Relaxed crystal structures

Rh3CdB (Pm-3m), relaxed in PBE:
{"group": "Pm-3m", "cell": {"a": 4.138}, "sites": [["Cd", "1a", 0, 0, 0], ["Rh", "3c", 0, 0.5, 0.5], ["B", "1b", 0.5, 0.5, 0.5]]}

Pt3BBi (P4mm), relaxed in PBE:
{"group": "P4mm", "cell": {"a": 3.997, "c": 5.182}, "sites": [["Bi", "1a", 0, 0, 0], ["Pt", "1b", 0.5, 0.5, 0.0984], ["Pt", "2c", 0.5, 0, 0.512], ["B", "1b", 0.5, 0.5, 0.688]]}

Pt3AgB (P3m1), relaxed in PBE:
{"group": "P3m1", "cell": {"a": 2.883, "c": 9.98}, "sites": [["B", "1b", "1/3", "2/3", 0], ["Pt", "1a", 0, 0, 0.1429], ["Ag", "1b", "1/3", "2/3", 0.3854], ["Pt", "1c", "2/3", "1/3", 0.6206], ["Pt", "1a", 0, 0, 0.8569]]}

Rh3TlB (Pm-3m), relaxed in PBE:
{"group": "Pm-3m", "cell": {"a": 4.173}, "sites": [["Tl", "1a", 0, 0, 0], ["Rh", "3c", 0, 0.5, 0.5], ["B", "1b", 0.5, 0.5, 0.5]]}
